Relaxed structures from a DFT study of interstitial Al in Al3V (I4/mmm)

They can include metastable forms and reference structures, such as a clean host or a free molecule. Learned potentials proposed many of the starting structures, and made any amorphous part.

A periodic cell (81 Al and 27 V atoms), relaxed in r2SCAN:
108
Lattice="0 -11.2342 0 -11.2342 0 0 5.6171 -5.6171 -12.3617" pbc="T T T"
Al -5.617 -14.979 -10.301
Al -1.872 -14.979 -10.301
Al 1.872 -14.979 -10.301
Al -3.745 -13.107 -10.301
Al 0 -13.107 -10.301
Al 3.745 -13.107 -10.301
Al -5.617 -11.234 -10.301
Al -1.872 -11.234 -10.301
Al 1.872 -11.234 -10.301
Al -3.745 -9.362 -10.301
Al 0 -9.362 -10.301
Al 3.745 -9.362 -10.301
Al -5.617 -7.489 -10.301
Al -1.872 -7.489 -10.301
Al 1.872 -7.489 -10.301
Al -3.745 -5.617 -10.301
Al 0 -5.617 -10.301
Al 3.745 -5.617 -10.301
Al -5.617 -13.107 -8.241
Al -1.872 -13.107 -8.241
Al 1.872 -13.107 -8.241
V -3.745 -11.234 -8.241
V 0 -11.234 -8.241
V 3.745 -11.234 -8.241
Al -5.617 -9.362 -8.241
Al -1.872 -9.362 -8.241
Al 1.872 -9.362 -8.241
V -3.745 -7.489 -8.241
V 0 -7.489 -8.241
V 3.745 -7.489 -8.241
Al -5.617 -5.617 -8.241
Al -1.872 -5.617 -8.241
Al 1.872 -5.617 -8.241
V -3.745 -3.745 -8.241
V 0 -3.745 -8.241
V 3.745 -3.745 -8.241
Al -7.489 -13.107 -6.181
Al -3.745 -13.107 -6.181
Al 0 -13.107 -6.181
Al -5.617 -11.234 -6.181
Al -1.872 -11.234 -6.181
Al 1.872 -11.234 -6.181
Al -7.489 -9.362 -6.181
Al -3.745 -9.362 -6.181
Al 0 -9.362 -6.181
Al -5.617 -7.489 -6.181
Al -1.872 -7.489 -6.181
Al 1.872 -7.489 -6.181
Al -7.489 -5.617 -6.181
Al -3.745 -5.617 -6.181
Al 0 -5.617 -6.181
Al -5.617 -3.745 -6.181
Al -1.872 -3.745 -6.181
Al 1.872 -3.745 -6.181
Al -7.489 -11.234 -4.121
Al -3.745 -11.234 -4.121
Al 0 -11.234 -4.121
V -5.617 -9.362 -4.121
V -1.872 -9.362 -4.121
V 1.872 -9.362 -4.121
Al -7.489 -7.489 -4.121
Al -3.745 -7.489 -4.121
Al 0 -7.489 -4.121
V -5.617 -5.617 -4.121
V -1.872 -5.617 -4.121
V 1.872 -5.617 -4.121
Al -7.489 -3.745 -4.121
Al -3.745 -3.745 -4.121
Al 0 -3.745 -4.121
V -5.617 -1.872 -4.121
V -1.872 -1.872 -4.121
V 1.872 -1.872 -4.121
Al -9.362 -11.234 -2.06
Al -5.617 -11.234 -2.06
Al -1.872 -11.234 -2.06
Al -7.489 -9.362 -2.06
Al -3.745 -9.362 -2.06
Al 0 -9.362 -2.06
Al -9.362 -7.489 -2.06
Al -5.617 -7.489 -2.06
Al -1.872 -7.489 -2.06
Al -7.489 -5.617 -2.06
Al -3.745 -5.617 -2.06
Al 0 -5.617 -2.06
Al -9.362 -3.745 -2.06
Al -5.617 -3.745 -2.06
Al -1.872 -3.745 -2.06
Al -7.489 -1.872 -2.06
Al -3.745 -1.872 -2.06
Al 0 -1.872 -2.06
Al -9.362 -9.362 0
Al -5.617 -9.362 0
Al -1.872 -9.362 0
V -7.489 -7.489 0
V -3.745 -7.489 0
V 0 -7.489 0
Al -9.362 -5.617 0
Al -5.617 -5.617 0
Al -1.872 -5.617 0
V -7.489 -3.745 0
V -3.745 -3.745 0
V 0 -3.745 0
Al -9.362 -1.872 0
Al -5.617 -1.872 0
Al -1.872 -1.872 0
V -7.489 0 0
V -3.745 0 0
V 0 0 0

A periodic cell (82 Al and 27 V atoms), relaxed in r2SCAN:
109
Lattice="0 -11.2342 0 -11.2342 0 0 5.6171 -5.6171 -12.3617" pbc="T T T"
Al -3.744 -14.978 -11.247
Al 1.873 -14.978 -10.3
Al 0.035 -13.064 -10.3
Al 3.711 -13.064 -10.3
Al -5.659 -11.199 -10.3
Al -1.83 -11.199 -10.3
Al 1.873 -11.215 -10.305
Al -3.744 -9.361 -10.3
Al 0.019 -9.361 -10.305
Al 3.726 -9.361 -10.305
Al -5.659 -7.524 -10.3
Al -1.83 -7.524 -10.3
Al 1.873 -7.508 -10.305
Al 0.035 -5.659 -10.3
Al 3.711 -5.659 -10.3
Al -5.839 -14.979 -10.158
Al -1.65 -14.979 -10.158
Al -3.744 -12.884 -10.158
Al -3.744 -5.839 -10.158
V -3.744 -14.978 -8.278
Al -5.642 -13.081 -8.204
Al -1.847 -13.081 -8.204
Al 1.873 -13.094 -8.234
V -3.744 -11.21 -8.221
V 0.013 -11.222 -8.238
V 3.733 -11.221 -8.238
Al -5.629 -9.361 -8.234
Al -1.86 -9.361 -8.234
Al 1.873 -9.361 -8.233
V -3.744 -7.513 -8.221
V 0.013 -7.501 -8.238
V 3.733 -7.501 -8.238
Al -5.642 -5.641 -8.204
Al -1.847 -5.641 -8.204
Al 1.873 -5.629 -8.234
V 0.024 -3.744 -8.221
V 3.721 -3.744 -8.221
Al -7.491 -13.108 -6.182
Al -3.744 -13.108 -6.184
Al 0.002 -13.108 -6.182
Al -5.615 -11.232 -6.182
Al -1.873 -11.232 -6.182
Al 1.873 -11.232 -6.181
Al -7.491 -9.361 -6.181
Al -3.744 -9.361 -6.182
Al 0.002 -9.361 -6.181
Al -5.615 -7.49 -6.182
Al -1.873 -7.49 -6.182
Al 1.873 -7.491 -6.181
Al -7.491 -5.615 -6.182
Al -3.744 -5.615 -6.184
Al 0.002 -5.615 -6.182
Al -5.615 -3.744 -6.184
Al -1.874 -3.744 -6.184
Al 1.873 -3.744 -6.182
Al -7.464 -11.259 -4.16
Al -0.025 -11.259 -4.16
Al -7.464 -7.464 -4.16
Al -0.025 -7.464 -4.16
Al -3.744 -11.246 -4.131
V -9.361 -9.361 -4.086
V -5.593 -9.361 -4.144
V -1.895 -9.361 -4.144
Al -3.744 -7.477 -4.131
V -5.604 -5.604 -4.127
V -1.884 -5.604 -4.127
V 1.873 -5.593 -4.144
Al -7.477 -3.744 -4.131
Al -3.744 -3.744 -4.132
Al -0.012 -3.744 -4.131
V -5.604 -1.884 -4.127
V -1.884 -1.884 -4.127
V 1.873 -1.895 -4.144
Al -9.362 -11.456 -2.207
Al -7.267 -9.361 -2.207
Al -0.222 -9.361 -2.207
Al -9.362 -7.267 -2.207
Al -5.582 -11.276 -2.064
Al -1.907 -11.276 -2.064
Al -3.744 -9.361 -2.064
Al -5.582 -7.447 -2.064
Al -1.907 -7.447 -2.064
Al -7.447 -5.582 -2.064
Al -3.744 -5.598 -2.059
Al -0.042 -5.582 -2.064
Al -9.361 -3.744 -2.064
Al -5.598 -3.744 -2.059
Al -1.891 -3.744 -2.06
Al -7.447 -1.906 -2.064
Al -3.744 -1.891 -2.059
Al -0.042 -1.906 -2.064
Al -9.361 -9.361 -1.118
V -11.173 -11.173 -0.001
V -7.55 -11.173 -0.001
Al -5.613 -9.361 -0.001
Al -1.876 -9.361 -0.001
V -11.173 -7.55 -0.001
V -7.55 -7.55 -0.001
V -3.744 -7.482 -0.001
Al -9.362 -5.613 -0.001
Al -5.621 -5.621 -0.001
Al -1.868 -5.621 -0.001
V -7.483 -3.744 -0.001
V -3.744 -3.744 -0.001
V -0.006 -3.744 -0.001
Al -9.362 -1.876 -0.001
Al -5.621 -1.868 -0.001
Al -1.868 -1.868 -0.001
V -3.744 -0.006 -0.001

A periodic cell (82 Al and 27 V atoms), relaxed in r2SCAN:
109
Lattice="0 -11.2342 0 -11.2342 0 0 5.6171 -5.6171 -12.3617" pbc="T T T"
Al -3.76 -14.974 -12.355
Al 0.013 -14.974 -12.355
Al -3.775 -11.234 -12.358
Al 0.029 -11.234 -12.358
Al -3.76 -7.495 -12.355
Al 0.013 -7.495 -12.355
V -1.873 -5.617 -12.35
V 1.875 -5.617 -12.36
V 5.613 -5.617 -12.36
V -1.873 -13.099 -12.328
V -1.873 -9.369 -12.328
Al -1.873 -15.036 -10.378
Al -1.873 -11.234 -10.399
Al -1.873 -7.433 -10.377
Al -5.636 -14.994 -10.304
Al 1.89 -14.993 -10.304
Al -3.797 -13.108 -10.285
Al 0.051 -13.108 -10.285
Al 3.744 -13.127 -10.319
Al -5.674 -11.234 -10.318
Al 1.928 -11.234 -10.318
Al -3.797 -9.36 -10.285
Al 0.051 -9.361 -10.285
Al 3.744 -9.341 -10.319
Al -5.636 -7.475 -10.304
Al 1.89 -7.475 -10.304
Al -3.778 -5.617 -10.292
Al 0.032 -5.617 -10.292
Al 3.744 -5.617 -10.304
Al -1.873 -13.49 -8.373
Al -1.873 -8.981 -8.373
V -4.084 -11.234 -8.262
V 0.339 -11.234 -8.263
Al -5.699 -13.164 -8.223
Al 1.954 -13.164 -8.223
V -7.49 -11.234 -8.228
Al -5.7 -9.305 -8.223
Al 1.954 -9.304 -8.223
V -7.49 -7.457 -8.225
V -3.81 -7.429 -8.231
V 0.064 -7.429 -8.231
Al -5.651 -5.617 -8.218
Al -1.873 -5.617 -8.234
Al 1.905 -5.617 -8.218
V -7.49 -3.777 -8.225
V -3.811 -3.805 -8.231
V 0.064 -3.805 -8.231
Al -1.873 -11.236 -7.934
Al -3.745 -13.077 -6.203
Al -0.002 -13.077 -6.203
Al -3.745 -9.391 -6.203
Al -0.001 -9.391 -6.203
Al -3.755 -5.617 -6.165
Al 0.009 -5.617 -6.165
Al -7.49 -13.123 -6.13
Al -5.657 -11.234 -6.148
Al 1.911 -11.234 -6.148
Al -7.49 -9.345 -6.13
Al -5.622 -7.486 -6.146
Al -1.873 -7.48 -6.138
Al 1.876 -7.486 -6.146
Al -7.49 -5.617 -6.143
Al -1.873 -3.755 -6.138
Al -5.621 -3.748 -6.146
Al 1.875 -3.748 -6.146
Al -1.873 -11.234 -5.63
Al -7.49 -11.234 -4.091
V -9.344 -9.345 -4.083
V -5.636 -9.345 -4.083
V -1.873 -9.338 -4.064
Al -7.49 -7.475 -4.088
Al -3.758 -7.488 -4.11
Al 0.012 -7.488 -4.11
V -9.36 -5.617 -4.09
V -5.62 -5.617 -4.09
V -1.873 -5.617 -4.112
Al -7.49 -3.759 -4.088
Al -3.758 -3.746 -4.11
Al 0.012 -3.746 -4.11
V -9.344 -1.889 -4.083
V -5.636 -1.889 -4.083
V -1.873 -1.896 -4.065
Al -3.835 -11.234 -4
Al 0.089 -11.234 -4
Al -3.743 -5.617 -2.056
Al -0.003 -5.617 -2.056
Al -9.341 -11.234 -2.019
Al -5.639 -11.234 -2.019
Al -1.873 -11.234 -2.022
Al -3.753 -9.351 -2.033
Al 0.007 -9.351 -2.033
Al -7.49 -9.347 -2.042
Al -9.363 -7.483 -2.041
Al -5.617 -7.483 -2.041
Al -1.873 -7.484 -2.046
Al -7.49 -5.617 -2.03
Al -9.364 -3.751 -2.041
Al -5.617 -3.751 -2.041
Al -1.873 -3.749 -2.046
Al -7.49 -1.887 -2.042
Al -3.753 -1.883 -2.033
Al 0.007 -1.883 -2.033
Al -1.873 -9.369 0.001
V -3.733 -7.5 -0.003
V -0.013 -7.5 -0.003
Al -1.873 -5.617 -0.004
V -3.733 -3.734 -0.003
V -0.013 -3.734 -0.003
Al -1.873 -1.865 0.001

A periodic cell (82 Al and 27 V atoms), relaxed in r2SCAN:
109
Lattice="0 -11.2342 0 -11.2342 0 0 5.6171 -5.6171 -12.3617" pbc="T T T"
Al -3.754 -7.472 -12.35
Al 0.008 -7.472 -12.35
V -1.873 -13.089 -12.34
Al -1.874 -15.054 -10.514
Al -1.872 -11.124 -10.514
Al -5.646 -14.957 -10.33
Al 1.902 -14.959 -10.331
Al 3.744 -13.089 -10.348
Al -5.648 -11.219 -10.331
Al 1.9 -11.221 -10.331
Al -3.801 -9.331 -10.292
Al 0.054 -9.331 -10.292
Al 3.743 -9.342 -10.343
Al -5.647 -7.472 -10.334
Al -1.873 -7.472 -10.29
Al 1.901 -7.472 -10.334
Al -3.8 -5.613 -10.292
Al 0.054 -5.613 -10.292
Al 3.745 -5.602 -10.343
Al -3.72 -13.087 -10.222
Al -0.026 -13.09 -10.222
Al -1.866 -14.263 -8.241
Al -5.717 -13.088 -8.241
Al 1.971 -13.09 -8.241
Al -1.881 -11.915 -8.241
V 3.743 -11.192 -8.241
V -4.051 -11.122 -8.241
V 0.297 -11.129 -8.241
Al -1.874 -9.372 -8.241
Al -5.703 -9.282 -8.241
Al 1.953 -9.284 -8.241
V -3.767 -7.471 -8.241
V 0.021 -7.472 -8.241
V 3.744 -7.472 -8.241
Al -5.699 -5.659 -8.241
Al 1.956 -5.662 -8.241
Al -1.872 -5.571 -8.241
V -4.043 -3.814 -8.241
V 0.304 -3.822 -8.241
V 3.745 -3.751 -8.241
Al -3.72 -13.088 -6.261
Al -0.026 -13.091 -6.261
Al -5.648 -11.219 -6.151
Al 1.9 -11.221 -6.152
Al -3.801 -9.331 -6.19
Al 0.054 -9.331 -6.19
Al -1.873 -7.472 -6.193
Al -3.8 -5.613 -6.19
Al 0.055 -5.613 -6.19
Al -5.646 -3.723 -6.152
Al 1.902 -3.724 -6.151
Al -7.49 -13.089 -6.135
Al -7.491 -9.342 -6.139
Al -5.647 -7.472 -6.149
Al 1.901 -7.472 -6.149
Al -7.489 -5.602 -6.139
Al -1.872 -11.124 -5.968
Al -1.874 -3.82 -5.968
V -9.345 -13.089 -4.096
V -5.635 -13.089 -4.096
V -1.873 -13.089 -4.142
Al -7.491 -11.211 -4.099
Al -3.785 -11.22 -4.098
Al 0.039 -11.22 -4.098
V -9.349 -9.333 -4.093
V -5.632 -9.332 -4.092
V -1.873 -9.339 -4.118
Al -7.49 -7.472 -4.083
Al -3.754 -7.472 -4.133
Al 0.008 -7.472 -4.133
V -9.349 -5.611 -4.092
V -5.631 -5.611 -4.093
V -1.873 -5.605 -4.118
Al -7.49 -3.733 -4.099
Al -3.786 -3.723 -4.098
Al 0.039 -3.724 -4.098
Al -9.36 -11.219 -2.05
Al -5.62 -11.219 -2.05
Al -1.873 -11.218 -2.072
Al -3.743 -9.342 -2.071
Al -0.003 -9.342 -2.071
Al -9.368 -7.472 -2.055
Al -5.612 -7.472 -2.055
Al -1.873 -7.472 -2.068
Al -3.743 -5.601 -2.071
Al -0.003 -5.601 -2.071
Al -9.36 -3.725 -2.05
Al -5.62 -3.725 -2.05
Al -1.873 -3.726 -2.072
Al -7.49 -1.855 -2.053
Al -3.751 -1.855 -2.066
Al 0.005 -1.855 -2.066
Al -7.49 -9.343 -2.049
Al -7.49 -5.601 -2.049
V -7.49 -11.222 -0.003
V -3.732 -11.228 -0.029
V -0.014 -11.228 -0.028
Al -1.873 -9.35 -0.022
Al -9.403 -9.34 -0.023
Al -5.578 -9.341 -0.022
V -3.728 -7.472 -0.025
V -0.018 -7.472 -0.025
Al -9.402 -5.603 -0.022
Al -5.578 -5.603 -0.023
Al -1.873 -5.594 -0.022
V -7.49 -3.722 -0.003
V -3.732 -3.716 -0.028
V -0.015 -3.715 -0.029
Al -1.873 -1.855 -0.037

A periodic cell (82 Al and 27 V atoms), relaxed in r2SCAN:
109
Lattice="0 -11.2342 0 -11.2342 0 0 5.6171 -5.6171 -12.3617" pbc="T T T"
V -1.884 -5.617 -12.359
V 1.85 -5.618 -12.359
Al -3.766 -14.939 -12.339
Al 3.731 -14.939 -12.339
V -1.878 -13.093 -12.333
V 1.843 -13.093 -12.333
V 5.6 -13.09 -12.337
Al -3.756 -11.235 -12.34
Al -0.017 -11.235 -12.324
Al 3.722 -11.235 -12.34
V -1.878 -9.376 -12.333
V 1.844 -9.376 -12.333
V 5.6 -9.38 -12.337
Al -3.766 -7.53 -12.339
Al 3.731 -7.53 -12.339
Al -5.634 -14.974 -10.306
Al -1.888 -14.982 -10.311
Al 1.853 -14.982 -10.311
Al -3.764 -13.105 -10.291
Al -0.017 -13.113 -10.296
Al 3.729 -13.105 -10.291
Al -5.634 -11.235 -10.293
Al -1.889 -11.235 -10.289
Al 1.854 -11.235 -10.289
Al -3.764 -9.365 -10.291
Al -0.017 -9.357 -10.296
Al 3.729 -9.365 -10.291
Al -5.634 -7.496 -10.306
Al -1.888 -7.487 -10.311
Al 1.853 -7.487 -10.311
Al -3.763 -5.617 -10.313
Al -0.017 -5.617 -10.309
Al 3.729 -5.617 -10.313
Al -1.886 -13.147 -8.263
Al 1.852 -13.147 -8.263
Al -1.886 -9.322 -8.263
Al 1.852 -9.322 -8.263
V -3.774 -7.476 -8.269
V -0.017 -7.473 -8.265
V 3.739 -7.476 -8.269
Al -5.634 -5.617 -8.278
Al -1.895 -5.617 -8.262
Al 1.861 -5.617 -8.262
V -3.774 -3.759 -8.269
V -0.017 -3.762 -8.266
V 3.739 -3.759 -8.269
Al -5.634 -13.116 -8.229
V -3.767 -11.235 -8.243
V -0.017 -11.235 -8.219
V 3.733 -11.235 -8.243
Al -5.634 -9.354 -8.229
Al -1.982 -11.235 -6.393
Al 1.948 -11.235 -6.394
Al -7.493 -13.162 -6.171
Al -3.776 -13.162 -6.171
Al -5.634 -11.235 -6.169
Al -7.493 -9.307 -6.171
Al -3.776 -9.307 -6.171
Al -5.634 -7.461 -6.213
Al -1.886 -7.46 -6.21
Al 1.852 -7.46 -6.21
Al -7.504 -5.618 -6.222
Al -3.764 -5.617 -6.222
Al -0.017 -5.617 -6.227
Al -5.634 -3.774 -6.213
Al -1.886 -3.775 -6.21
Al 1.852 -3.775 -6.21
Al -0.017 -13.082 -6.101
Al -0.017 -9.387 -6.101
Al -7.535 -11.235 -4.12
Al -3.734 -11.235 -4.12
Al -1.192 -11.235 -4.12
Al 1.157 -11.235 -4.12
V -5.634 -9.34 -4.12
V -9.289 -9.061 -4.12
V -1.98 -9.061 -4.12
Al -7.446 -7.407 -4.12
Al -3.823 -7.407 -4.12
Al -0.017 -7.39 -4.12
V -9.355 -5.617 -4.12
V -5.634 -5.617 -4.12
V -1.914 -5.617 -4.12
Al -7.446 -3.828 -4.12
Al -3.823 -3.828 -4.12
Al -0.017 -3.845 -4.12
V -9.288 -2.175 -4.12
V -1.98 -2.174 -4.12
V -5.634 -1.895 -4.12
Al -5.634 -11.235 -2.072
Al -0.017 -9.387 -2.14
Al -7.493 -9.307 -2.069
Al -3.776 -9.307 -2.069
Al -7.493 -1.928 -2.069
Al -3.776 -1.928 -2.069
Al -0.017 -1.848 -2.14
Al -9.383 -7.461 -2.031
Al -5.634 -7.461 -2.027
Al -1.886 -7.461 -2.031
Al -7.504 -5.617 -2.018
Al -3.764 -5.617 -2.018
Al -0.017 -5.617 -2.013
Al -9.382 -3.775 -2.031
Al -5.634 -3.774 -2.027
Al -1.886 -3.775 -2.031
Al -9.287 -11.235 -1.847
Al -1.982 -11.235 -1.847
V -0.017 -11.235 -0.021
Al -5.634 -9.354 -0.012
Al -5.634 -1.881 -0.012

A periodic cell (82 Al and 27 V atoms), relaxed in r2SCAN:
109
Lattice="0 -11.2342 0 -11.2342 0 0 5.6171 -5.6171 -12.3617" pbc="T T T"
Al -1.871 -11.233 -10.841
Al -5.621 -14.982 -10.327
Al -1.873 -14.989 -10.335
Al 1.876 -14.982 -10.328
Al -3.745 -13.077 -10.27
Al -0.001 -13.078 -10.27
Al 3.744 -13.123 -10.343
Al -5.658 -11.234 -10.325
Al 1.911 -11.234 -10.325
Al -3.745 -9.391 -10.27
Al -0.001 -9.39 -10.27
Al 3.744 -9.344 -10.343
Al -5.622 -7.486 -10.327
Al -1.873 -7.479 -10.335
Al 1.876 -7.485 -10.328
Al -3.755 -5.617 -10.308
Al 0.009 -5.617 -10.308
Al 3.744 -5.617 -10.33
Al -1.875 -11.234 -8.537
Al -5.7 -13.163 -8.25
Al 1.953 -13.163 -8.25
Al -5.7 -9.304 -8.25
Al 1.953 -9.304 -8.25
Al -5.652 -5.617 -8.255
Al 1.905 -5.617 -8.255
V -4.086 -11.234 -8.21
V 0.337 -11.234 -8.211
V 3.743 -11.234 -8.245
V 3.744 -7.457 -8.249
V -3.811 -7.429 -8.242
V 0.064 -7.429 -8.242
Al -1.873 -5.617 -8.239
V -3.811 -3.805 -8.242
V 0.064 -3.805 -8.242
V 3.744 -3.776 -8.249
Al -1.873 -13.489 -8.101
Al -1.873 -8.979 -8.101
Al -7.491 -13.127 -6.154
Al -3.797 -13.107 -6.188
Al 0.051 -13.107 -6.188
Al -5.675 -11.234 -6.155
Al 1.928 -11.234 -6.155
Al -3.798 -9.36 -6.188
Al 0.051 -9.36 -6.188
Al -7.491 -9.341 -6.154
Al -5.636 -7.474 -6.169
Al 1.889 -7.474 -6.169
Al -7.49 -5.617 -6.17
Al -3.779 -5.617 -6.181
Al 0.032 -5.617 -6.182
Al -5.636 -3.759 -6.169
Al 1.889 -3.759 -6.169
Al -1.873 -11.234 -6.073
Al -1.873 -7.433 -6.096
Al -1.873 -3.801 -6.096
V -1.873 -13.099 -4.146
Al -7.49 -11.234 -4.108
Al -3.776 -11.234 -4.115
Al 0.029 -11.234 -4.115
V -9.35 -9.351 -4.108
V -5.63 -9.351 -4.108
V -1.873 -9.368 -4.145
Al -7.49 -7.482 -4.112
Al -3.76 -7.494 -4.118
Al 0.013 -7.494 -4.118
V -9.36 -5.617 -4.114
V -5.621 -5.617 -4.114
V -1.873 -5.617 -4.123
Al -7.49 -3.752 -4.112
Al -3.76 -3.739 -4.118
Al 0.014 -3.739 -4.118
V -9.35 -1.882 -4.108
V -5.63 -1.882 -4.108
Al -9.36 -11.234 -2.056
Al -5.62 -11.234 -2.056
Al -1.873 -11.234 -2.082
Al -7.49 -9.366 -2.066
Al -3.746 -9.368 -2.07
Al 0 -9.367 -2.07
Al -9.37 -7.5 -2.079
Al -5.61 -7.5 -2.079
Al -1.873 -7.503 -2.069
Al -7.49 -5.617 -2.089
Al -3.724 -5.617 -2.092
Al -0.022 -5.617 -2.092
Al -9.37 -3.734 -2.079
Al -5.61 -3.733 -2.079
Al -1.873 -3.73 -2.069
Al -7.49 -1.867 -2.066
Al -3.746 -1.866 -2.07
Al 0 -1.866 -2.07
Al -9.451 -5.617 -0.11
Al -5.529 -5.617 -0.111
V -3.743 -11.234 -0.022
V -0.003 -11.234 -0.022
Al -9.376 -9.363 -0.001
Al -5.605 -9.363 -0.002
Al -1.873 -9.376 -0.024
V -7.49 -7.512 -0.047
V -3.727 -7.506 -0.028
V -0.018 -7.506 -0.028
Al -1.873 -5.617 -0.02
V -7.49 -3.721 -0.047
V -3.727 -3.727 -0.028
V -0.018 -3.728 -0.028
Al -9.376 -1.871 -0.001
Al -5.605 -1.87 -0.001
Al -1.873 -1.858 -0.024
V -7.49 0.001 0

A periodic cell (82 Al and 27 V atoms), relaxed in r2SCAN:
109
Lattice="0 -11.2342 0 -11.2342 0 0 5.6171 -5.6171 -12.3617" pbc="T T T"
V 1.866 -9.365 -12.36
V 5.601 -9.365 -12.36
Al 3.733 -11.246 -12.346
V -1.884 -9.365 -12.337
Al 3.733 -7.484 -12.346
Al -3.849 -9.365 -10.511
Al 0.081 -9.365 -10.511
Al -5.631 -14.982 -10.339
Al -1.884 -14.982 -10.344
Al 1.863 -14.982 -10.339
Al -3.753 -13.139 -10.327
Al -0.015 -13.139 -10.327
Al 3.733 -13.139 -10.33
Al -5.642 -11.292 -10.288
Al 1.875 -11.292 -10.288
Al 3.733 -9.365 -10.286
Al -5.642 -7.438 -10.288
Al 1.875 -7.438 -10.288
Al -3.753 -5.591 -10.327
Al -0.015 -5.591 -10.327
Al 3.733 -5.591 -10.33
Al -1.884 -11.212 -10.218
Al -1.884 -7.518 -10.218
Al -5.689 -13.193 -8.237
Al -1.884 -13.21 -8.237
Al 1.922 -13.193 -8.237
V -3.847 -11.539 -8.237
V 0.079 -11.539 -8.237
V 3.733 -11.259 -8.237
Al -5.6 -9.365 -8.237
Al -3.058 -9.365 -8.237
Al -0.709 -9.365 -8.237
Al 1.833 -9.365 -8.237
V 3.733 -7.471 -8.237
V -3.847 -7.191 -8.237
V 0.08 -7.191 -8.237
Al -5.689 -5.537 -8.237
Al -1.884 -5.521 -8.237
Al 1.922 -5.537 -8.237
V -3.78 -3.748 -8.237
V 0.013 -3.748 -8.237
V 3.733 -3.748 -8.237
Al -1.884 -11.212 -6.257
Al -1.884 -7.518 -6.257
Al -5.642 -11.293 -6.186
Al 1.875 -11.292 -6.186
Al -7.501 -9.365 -6.189
Al -5.642 -7.438 -6.186
Al 1.875 -7.438 -6.186
Al -7.501 -13.139 -6.145
Al -3.753 -13.139 -6.148
Al -0.015 -13.139 -6.148
Al -7.501 -5.591 -6.145
Al -3.753 -5.591 -6.148
Al -0.015 -5.591 -6.148
Al -5.631 -3.748 -6.136
Al -1.884 -3.748 -6.131
Al 1.863 -3.748 -6.136
Al -3.849 -9.365 -5.964
Al 0.081 -9.365 -5.964
Al -3.752 -11.277 -4.094
Al -0.015 -11.277 -4.094
Al -7.501 -11.246 -4.129
V -5.634 -9.365 -4.114
V -1.884 -9.365 -4.138
V 1.866 -9.365 -4.114
Al -7.501 -7.484 -4.129
Al -3.752 -7.453 -4.094
Al -0.015 -7.453 -4.094
V -9.362 -5.607 -4.088
V -5.64 -5.607 -4.088
V -1.884 -5.603 -4.092
Al -7.501 -3.748 -4.079
Al -3.762 -3.748 -4.095
Al -0.006 -3.748 -4.095
V -9.362 -1.889 -4.088
V -5.64 -1.889 -4.088
V -1.884 -1.893 -4.092
Al -9.371 -11.235 -2.067
Al -5.63 -11.235 -2.067
Al -1.884 -11.243 -2.062
Al -7.501 -9.365 -2.064
Al -3.755 -9.365 -2.068
Al -0.012 -9.365 -2.068
Al -9.371 -7.495 -2.067
Al -5.63 -7.495 -2.067
Al -1.884 -7.487 -2.062
Al -7.501 -5.626 -2.051
Al -7.501 -1.87 -2.051
Al -3.754 -5.618 -2.046
Al -0.013 -5.618 -2.046
Al -9.372 -3.748 -2.045
Al -5.629 -3.748 -2.045
Al -1.884 -3.748 -2.049
Al -3.754 -1.878 -2.046
Al -0.013 -1.878 -2.046
V -7.501 -11.22 -0.021
V -3.744 -11.224 -0.025
V -0.023 -11.224 -0.025
Al -9.379 -9.365 -0.018
Al -5.623 -9.365 -0.018
Al -1.884 -9.365 -0.034
V -7.501 -7.51 -0.021
V -3.745 -7.506 -0.025
V -0.023 -7.506 -0.025
Al -9.37 -5.66 -0.019
Al -5.632 -5.66 -0.019
Al -9.37 -1.835 -0.019
Al -5.632 -1.836 -0.019
